Relaxed surfaces of MoSeTe (P63mc)

Miller indices refer to the conventional cell with roughly a = 3.4 Å, c = 13.6 Å. A slab's termination, or an adsorbate's site, needn't be the most stable one. Unless it was free, the lattice is the bulk crystal's, which may come from another functional.

A (11-20) slab (14 Mo, 14 Se and 14 Te atoms), relaxed in r2SCAN+rVV10:
42
Lattice="5.9272 0 0 0 13.589 0 0 0 26.5572" pbc="T T F"
Se 4.491 9.845 6.573
Te 0.082 3.291 7.77
Mo 0.494 10.024 7.915
Te 3.855 5.223 8.717
Te 1.99 12.036 8.737
Se 3.813 1.73 9.041
Se 2.028 8.526 9.095
Mo 4.281 10.159 9.08
Mo 2.042 3.363 9.359
Mo 5.085 3.47 10.572
Te 4.957 12.188 10.604
Te 0.995 5.431 10.705
Se 4.985 8.573 10.809
Mo 0.974 10.272 10.765
Se 0.949 1.734 10.902
Te 3.979 5.282 12.336
Se 3.964 2.001 12.391
Mo 1.879 3.522 12.442
Se 2.002 8.689 12.422
Mo 3.929 10.319 12.369
Te 1.99 12.188 12.371
Se 0.962 1.894 14.136
Mo 1.084 10.317 14.115
Mo 4.962 3.524 14.188
Te 0.974 5.394 14.186
Se 4.927 8.795 14.166
Te 4.911 12.077 14.221
Se 3.906 1.778 15.748
Se 2.014 8.529 15.655
Mo 1.99 3.478 15.792
Te 1.969 12.225 15.852
Te 3.934 5.393 15.953
Mo 3.806 10.265 15.985
Mo 0.922 10.157 17.198
Se 0.936 1.731 17.462
Mo 4.61 3.364 17.477
Se 5.078 8.525 17.516
Te 0.974 5.242 17.82
Te 5.035 12.017 17.84
Mo 2.47 3.23 18.642
Te 2.882 10.085 18.787
Se 4.4 3.05 19.985

A (11-28) slab (20 Mo, 20 Se and 20 Te atoms), relaxed in r2SCAN+rVV10 with the first 18 atoms held:
60
Lattice="5.9272 0 0 0 19.288 0 0 0 26.6774" pbc="T T F"
Mo 0.988 3.537 12.043
Mo 4.939 13.181 12.043
Se 1.976 1.194 12.112
Se 3.951 10.838 12.112
Te 1.976 6.059 12.155
Te 3.951 15.703 12.155
Mo 3.951 2.323 13.249
Mo 1.976 11.967 13.249
Se 0.988 9.624 13.317
Se 4.939 19.268 13.317
Te 4.939 4.844 13.36
Te 0.988 14.488 13.36
Mo 0.988 1.108 14.454
Se 3.951 8.41 14.523
Mo 4.939 10.752 14.454
Se 1.976 18.054 14.523
Te 1.976 3.63 14.566
Te 3.951 13.274 14.566
Se 2.14 5.836 7.247
Se 3.787 15.48 7.247
Te 5.904 7.854 7.439
Te 0.024 17.498 7.439
Se 5.017 4.535 8.533
Se 0.91 14.179 8.533
Mo 3.928 6.777 8.583
Mo 1.999 16.421 8.583
Te 2.113 8.532 9.49
Te 3.814 18.176 9.49
Mo 0.888 5.98 9.582
Mo 5.039 15.624 9.582
Se 1.985 3.661 9.728
Se 3.942 13.305 9.728
Se 4.954 2.369 10.931
Mo 4.017 4.726 10.863
Se 0.973 12.013 10.931
Mo 1.91 14.37 10.863
Te 4.949 7.311 10.999
Te 0.979 16.955 10.999
Se 0.942 7.153 15.559
Se 4.985 16.797 15.559
Mo 1.983 9.495 15.698
Mo 3.945 19.139 15.698
Te 4.93 2.378 15.788
Te 0.997 12.022 15.788
Se 3.895 5.917 16.705
Se 2.032 15.561 16.705
Mo 4.961 8.31 16.814
Mo 0.966 17.954 16.814
Te 1.966 1.159 17.004
Te 3.962 10.803 17.004
Mo 1.642 7.007 17.898
Mo 4.285 16.651 17.898
Te 0.983 9.519 18.295
Te 4.944 19.163 18.295
Mo 5.423 6.076 18.606
Mo 0.504 15.72 18.606
Se 1.428 4.951 19.365
Se 4.499 14.595 19.365
Te 3.934 8.071 19.48
Te 1.994 17.715 19.48
